Relaxed structures: C2/m TiO(20-1) on I41/amd Sn(100)

3 cells of TiO(20-1) on 4 of Sn(100), with [1-12] along [001]; the film is strained by +0.6% and −4.8% in the plane and +1.0% along its normal. The learned potential PET-MAD placed the film on the substrate, for up to three pairs of terminations. DFT then relaxed up to 6 Å on each side of the interface, with the rest of the substrate held and the rest of the film rigid, and the same atoms of each slab alone.

The interface (45 O, 32 Sn and 45 Ti atoms), relaxed in r2SCAN+rVV10:
122
Lattice="-6.3705 0 0 -3.1853 -11.6729 0 0 0 35.84" pbc="T T F"
Sn -6.81 -11.669 7.128
Sn -3.624 -11.669 7.128
Sn -6.809 -8.751 7.089
Sn -3.623 -8.751 7.089
Sn -6.81 -5.833 7.128
Sn -3.624 -5.833 7.128
Sn -6.809 -2.914 7.089
Sn -3.623 -2.914 7.089
Sn -8.133 -8.756 9.829
Sn -4.948 -8.756 9.829
Sn -5.422 -5.838 9.847
Sn -2.237 -5.838 9.847
Sn -4.948 -2.92 9.829
Sn -1.763 -2.92 9.829
Sn -5.422 -0.002 9.847
Sn -2.237 -0.002 9.847
Sn -3.838 -8.719 12.618
Sn -7.006 -8.8 12.665
Sn -6.47 -5.821 12.742
Sn -7.066 -2.833 12.717
Sn -3.019 -0.07 12.816
Sn -9.329 -11.592 12.961
Sn -3.142 -5.821 13.041
Sn -3.993 -2.947 13.107
Sn -4.477 -8.921 15.462
Sn -7.406 -8.446 15.539
Sn -6.162 -5.628 15.648
Sn -1.081 -2.86 15.575
Sn -2.528 -0.074 15.699
Sn -8.768 -11.082 15.952
Sn -3.158 -6.253 16.042
Sn -4.339 -2.804 16.122
Ti -6.648 -9.894 18.097
Ti -2.762 -8.609 18.088
Ti -2.38 -2.097 18.146
Ti -5.173 -7.289 18.185
Ti -7.65 -5.966 18.237
Ti -4.199 -11.223 18.265
O -4.697 -9.276 18.338
Ti -3.841 -4.709 18.343
Ti -6.273 -3.393 18.264
Ti -4.914 -0.806 18.331
O -7.145 -7.921 18.439
O -0.449 -1.46 18.391
O -5.713 -5.33 18.477
O -1.861 -4.043 18.464
O -2.963 -0.17 18.537
Ti -8.697 -10.504 20.246
Ti -3.361 -6.682 20.243
O -6.694 -9.93 20.317
O -2.626 -8.529 20.274
O -5.172 -7.308 20.337
Ti -4.434 -2.748 20.28
O -2.441 -2.143 20.346
O -4.137 -11.161 20.369
O -7.73 -6.037 20.352
O -3.685 -4.655 20.39
O -6.248 -3.378 20.379
O -4.779 -0.733 20.386
Ti -6.985 -7.933 20.502
Ti -1.692 -4.025 20.542
Ti -2.769 -0.139 20.572
Ti -4.14 -11.194 22.432
O -8.521 -10.511 22.37
Ti -6.557 -9.863 22.449
Ti -5.195 -7.307 22.42
O -3.21 -6.623 22.367
Ti -7.608 -5.991 22.448
Ti -6.261 -3.414 22.437
O -4.273 -2.731 22.401
O -4.579 -9.221 22.517
Ti -2.587 -8.538 22.479
O -5.636 -5.335 22.517
Ti -3.651 -4.647 22.495
Ti -2.303 -2.092 22.457
O -6.703 -1.441 22.524
Ti -4.718 -0.758 22.497
Ti -7.133 -7.925 24.424
Ti -1.824 -4.034 24.424
Ti -2.886 -0.143 24.424
O -4.054 -11.177 24.523
O -6.501 -9.843 24.516
O -2.623 -8.572 24.526
O -5.116 -7.286 24.523
O -7.563 -5.952 24.516
O -3.684 -4.681 24.526
O -6.178 -3.395 24.523
O -2.254 -2.061 24.516
O -4.746 -0.79 24.526
Ti -4.485 -9.205 24.633
Ti -5.546 -5.314 24.633
Ti -6.608 -1.423 24.633
O -7.074 -7.913 26.538
O -1.765 -4.022 26.538
O -2.827 -0.131 26.538
Ti -4.057 -11.171 26.631
O -8.449 -10.518 26.625
Ti -6.456 -9.83 26.624
Ti -2.669 -8.591 26.625
Ti -5.119 -7.28 26.631
O -3.14 -6.627 26.625
Ti -7.518 -5.939 26.624
Ti -3.731 -4.7 26.625
Ti -6.18 -3.389 26.631
O -4.202 -2.736 26.625
Ti -2.209 -2.048 26.624
Ti -4.793 -0.809 26.625
Ti -8.306 -10.496 28.611
Ti -4.702 -9.227 28.593
Ti -2.997 -6.605 28.611
Ti -5.764 -5.336 28.593
Ti -4.059 -2.714 28.611
Ti -0.455 -1.445 28.593
O -3.917 -11.1 28.724
O -6.52 -9.865 28.668
O -2.676 -8.607 28.729
O -4.979 -7.209 28.724
O -7.582 -5.974 28.668
O -3.738 -4.717 28.729
O -6.04 -3.318 28.724
O -2.273 -2.083 28.668
O -4.8 -0.826 28.729

The strained slab of C2/m TiO(20-1) alone (45 O and 45 Ti atoms), relaxed in r2SCAN+rVV10:
90
Lattice="-6.3705 0 0 -3.1853 -11.6729 0 0 0 24" pbc="T T F"
O -4.659 -9.223 6.608
O -5.721 -5.332 6.608
O -0.412 -1.441 6.608
O -7.21 -7.952 6.679
O -1.901 -4.061 6.679
O -2.963 -0.17 6.679
Ti -6.645 -9.893 7.021
Ti -2.779 -8.595 7.044
Ti -7.707 -6.002 7.021
Ti -3.84 -4.704 7.044
Ti -2.398 -2.111 7.021
Ti -4.902 -0.814 7.044
Ti -4.144 -11.159 7.065
Ti -5.206 -7.268 7.065
Ti -6.268 -3.377 7.065
Ti -8.663 -10.524 8.855
Ti -7.081 -7.921 8.872
Ti -3.355 -6.633 8.855
Ti -1.772 -4.03 8.872
Ti -4.416 -2.742 8.855
Ti -2.834 -0.139 8.872
O -4.151 -11.187 9.028
O -6.632 -9.888 9.033
O -5.212 -7.296 9.028
O -7.694 -5.997 9.033
O -6.274 -3.405 9.028
O -2.385 -2.106 9.033
O -2.697 -8.544 9.077
O -3.759 -4.653 9.077
O -4.821 -0.762 9.077
O -8.555 -10.506 10.998
O -3.246 -6.615 10.998
O -4.308 -2.724 10.998
Ti -4.192 -11.192 11.063
Ti -6.588 -9.865 11.097
O -4.629 -9.218 11.146
Ti -2.641 -8.536 11.143
Ti -5.254 -7.301 11.063
Ti -7.65 -5.974 11.097
O -5.691 -5.328 11.146
Ti -3.703 -4.645 11.143
Ti -6.316 -3.41 11.063
Ti -2.341 -2.083 11.097
O -6.753 -1.437 11.146
Ti -4.765 -0.754 11.143
O -6.555 -9.838 13.15
Ti -7.187 -7.92 13.058
O -7.617 -5.947 13.15
Ti -1.879 -4.029 13.058
O -2.309 -2.056 13.15
Ti -2.94 -0.138 13.058
O -4.108 -11.172 13.156
O -2.677 -8.567 13.16
O -5.17 -7.281 13.156
O -3.739 -4.676 13.16
O -6.232 -3.391 13.156
O -4.8 -0.785 13.16
Ti -4.539 -9.2 13.267
Ti -5.601 -5.309 13.267
Ti -6.662 -1.418 13.267
O -7.128 -7.908 15.172
O -1.819 -4.017 15.172
O -2.881 -0.126 15.172
Ti -4.111 -11.166 15.264
O -8.503 -10.513 15.259
Ti -6.51 -9.825 15.258
Ti -2.723 -8.587 15.259
Ti -5.173 -7.275 15.264
O -3.194 -6.622 15.259
Ti -7.572 -5.934 15.258
Ti -3.785 -4.696 15.259
Ti -6.234 -3.384 15.264
O -4.256 -2.731 15.259
Ti -2.263 -2.043 15.258
Ti -4.847 -0.805 15.259
Ti -8.36 -10.491 17.245
Ti -4.756 -9.222 17.227
Ti -3.051 -6.6 17.245
Ti -5.818 -5.331 17.227
Ti -4.113 -2.709 17.245
Ti -0.509 -1.44 17.227
O -6.574 -9.86 17.301
O -7.636 -5.97 17.301
O -2.327 -2.079 17.301
O -3.971 -11.095 17.358
O -2.73 -8.603 17.363
O -5.033 -7.204 17.358
O -3.792 -4.712 17.363
O -6.094 -3.313 17.358
O -4.854 -0.821 17.363

The interface (45 O, 32 Sn and 45 Ti atoms), relaxed in r2SCAN+rVV10:
122
Lattice="-6.3705 0 0 -3.1853 -11.6729 0 0 0 35.84" pbc="T T F"
Sn -6.809 -8.751 6.831
Sn -3.623 -8.751 6.831
Sn -6.809 -2.914 6.831
Sn -3.623 -2.914 6.831
Sn -6.81 -11.669 6.87
Sn -3.624 -11.669 6.87
Sn -6.81 -5.833 6.87
Sn -3.624 -5.833 6.87
Sn -8.133 -8.756 9.57
Sn -4.948 -8.756 9.57
Sn -5.422 -5.838 9.589
Sn -2.237 -5.838 9.589
Sn -4.948 -2.92 9.57
Sn -1.763 -2.92 9.57
Sn -5.422 -0.002 9.589
Sn -2.237 -0.002 9.589
Sn -7.152 -8.78 12.506
Sn -3.994 -8.788 12.484
Sn -6.425 -5.819 12.47
Sn -3.251 -5.808 12.489
Sn -0.832 -2.885 12.476
Sn -4.062 -2.91 12.632
Sn -6.203 -0.009 12.584
Sn -3.044 -0.034 12.599
Sn -5.935 -5.866 15.344
Sn -7.822 -8.711 15.354
Sn -4.615 -8.669 15.354
Sn -2.749 -5.891 15.385
Sn -1.254 -3.013 15.389
Sn -8.825 -11.634 15.508
Sn -2.328 -0.067 15.484
Sn -4.563 -2.99 15.578
Ti -2.76 -4.433 17.838
Ti -3.832 -0.602 17.86
Ti -5.285 -9.681 18.056
Ti -8.1 -8.381 18.137
Ti -1.028 -1.89 18.061
Ti -6.304 -5.784 18.22
O -3.466 -9.091 18.314
O -6.079 -7.827 18.346
O -7.239 -10.275 18.397
O -1.907 -6.391 18.391
O -4.486 -5.152 18.35
O -7.169 -3.956 18.359
O -2.971 -2.444 18.396
O -5.599 -1.311 18.422
O -1.853 -0.042 18.404
O -7.936 -8.394 20.241
O -2.627 -4.488 20.212
O -3.701 -0.618 20.234
Ti -3.596 -9.096 20.343
Ti -4.645 -5.201 20.334
Ti -4.926 -11.645 20.401
Ti -7.336 -10.335 20.401
Ti -5.965 -7.766 20.388
Ti -2.015 -6.395 20.405
Ti -7.036 -3.852 20.383
Ti -3.078 -2.525 20.385
Ti -5.722 -1.314 20.355
O -9.33 -11.007 20.462
O -4 -7.115 20.454
O -5.067 -3.222 20.471
Ti -5.526 -9.695 22.331
Ti -6.58 -5.804 22.334
Ti -1.28 -1.917 22.336
O -4.833 -11.597 22.484
O -7.358 -10.346 22.456
O -3.511 -9.084 22.465
O -5.889 -7.707 22.472
O -2.044 -6.45 22.455
O -4.564 -5.19 22.465
O -6.952 -3.817 22.472
O -3.11 -2.567 22.451
O -5.63 -1.3 22.473
Ti -9.185 -10.984 22.581
Ti -3.868 -7.092 22.572
Ti -4.933 -3.202 22.581
Ti -7.349 -10.356 24.504
O -5.375 -9.678 24.471
Ti -3.418 -9.038 24.538
Ti -2.04 -6.465 24.504
O -6.437 -5.787 24.471
Ti -4.48 -5.147 24.538
Ti -3.102 -2.574 24.504
O -1.128 -1.896 24.471
Ti -5.541 -1.256 24.538
Ti -4.799 -11.609 24.555
O -7.835 -8.394 24.58
Ti -5.86 -7.718 24.555
O -2.526 -4.503 24.58
Ti -6.922 -3.827 24.555
O -3.588 -0.612 24.58
O -4.832 -11.619 26.602
O -7.309 -10.347 26.586
O -3.426 -9.031 26.593
O -5.894 -7.728 26.602
O -2 -6.456 26.586
O -4.487 -5.14 26.593
O -6.956 -3.837 26.602
O -3.062 -2.565 26.586
O -5.549 -1.249 26.593
Ti -9.31 -10.988 26.706
Ti -7.771 -8.382 26.722
Ti -4.002 -7.097 26.706
Ti -2.462 -4.491 26.722
Ti -5.063 -3.206 26.706
Ti -3.524 -0.6 26.722
Ti -4.843 -11.631 28.554
Ti -7.29 -10.323 28.623
Ti -3.435 -9.036 28.616
Ti -5.904 -7.74 28.554
Ti -1.982 -6.432 28.623
Ti -4.497 -5.145 28.616
Ti -6.966 -3.849 28.554
Ti -3.043 -2.541 28.623
Ti -5.559 -1.254 28.616
O -9.222 -10.971 28.956
O -5.403 -9.68 28.99
O -3.914 -7.08 28.956
O -6.465 -5.789 28.99
O -4.976 -3.189 28.956
O -1.156 -1.898 28.99

The strained slab of C2/m TiO(20-1) alone (45 O and 45 Ti atoms), relaxed in r2SCAN+rVV10:
90
Lattice="-6.3705 0 0 -3.1853 -11.6729 0 0 0 24" pbc="T T F"
O -7.372 -10.299 6.605
O -6.193 -7.844 6.631
O -2.063 -6.408 6.605
O -7.254 -3.953 6.631
O -3.125 -2.517 6.605
O -1.945 -0.062 6.631
O -3.573 -9.06 6.657
O -4.635 -5.169 6.657
O -5.697 -1.278 6.656
Ti -5.371 -9.7 6.783
Ti -8.171 -8.43 6.752
Ti -6.432 -5.809 6.783
Ti -2.862 -4.539 6.752
Ti -1.124 -1.919 6.783
Ti -3.924 -0.648 6.752
Ti -4.962 -11.65 8.741
Ti -7.379 -10.327 8.716
Ti -3.641 -9.109 8.708
Ti -6.023 -7.759 8.741
Ti -2.07 -6.436 8.716
Ti -4.703 -5.218 8.708
Ti -7.085 -3.869 8.741
Ti -3.132 -2.545 8.716
Ti -5.765 -1.327 8.708
O -8.005 -8.41 8.751
O -2.697 -4.519 8.751
O -3.758 -0.628 8.751
O -9.364 -11.016 8.863
O -4.055 -7.125 8.863
O -5.117 -3.234 8.863
Ti -5.578 -9.709 10.718
Ti -6.64 -5.818 10.719
Ti -1.331 -1.927 10.718
O -4.861 -11.604 10.835
O -7.404 -10.351 10.828
O -3.583 -9.107 10.843
O -5.922 -7.713 10.835
O -2.095 -6.46 10.828
O -4.644 -5.216 10.843
O -6.984 -3.822 10.835
O -3.157 -2.57 10.828
O -5.706 -1.325 10.843
Ti -9.215 -10.993 10.991
Ti -3.907 -7.102 10.991
Ti -4.968 -3.211 10.991
O -5.438 -9.694 12.849
O -6.5 -5.803 12.849
O -1.191 -1.911 12.849
Ti -4.862 -11.625 12.933
Ti -7.412 -10.371 12.882
Ti -3.481 -9.053 12.916
Ti -5.923 -7.734 12.933
Ti -2.103 -6.48 12.882
Ti -4.543 -5.162 12.916
Ti -6.985 -3.843 12.933
Ti -3.165 -2.589 12.882
Ti -5.604 -1.272 12.916
O -7.898 -8.409 12.958
O -2.59 -4.518 12.958
O -3.651 -0.627 12.958
O -4.895 -11.635 14.98
O -7.372 -10.362 14.964
O -3.489 -9.046 14.971
O -5.957 -7.744 14.98
O -2.063 -6.471 14.964
O -4.55 -5.155 14.971
O -7.019 -3.853 14.98
O -3.125 -2.58 14.964
O -5.612 -1.264 14.971
Ti -3.003 -11.003 15.084
Ti -7.834 -8.397 15.1
Ti -4.065 -7.112 15.084
Ti -2.525 -4.506 15.1
Ti -5.126 -3.221 15.084
Ti -3.587 -0.615 15.1
Ti -4.906 -11.646 16.932
Ti -5.968 -7.755 16.932
Ti -7.029 -3.864 16.932
Ti -7.354 -10.339 17.002
Ti -3.498 -9.051 16.994
Ti -2.045 -6.448 17.002
Ti -4.56 -5.16 16.994
Ti -3.107 -2.557 17.002
Ti -5.622 -1.269 16.994
O -9.286 -10.986 17.334
O -3.977 -7.095 17.334
O -5.038 -3.204 17.334
O -5.466 -9.695 17.368
O -6.527 -5.804 17.368
O -1.219 -1.913 17.368
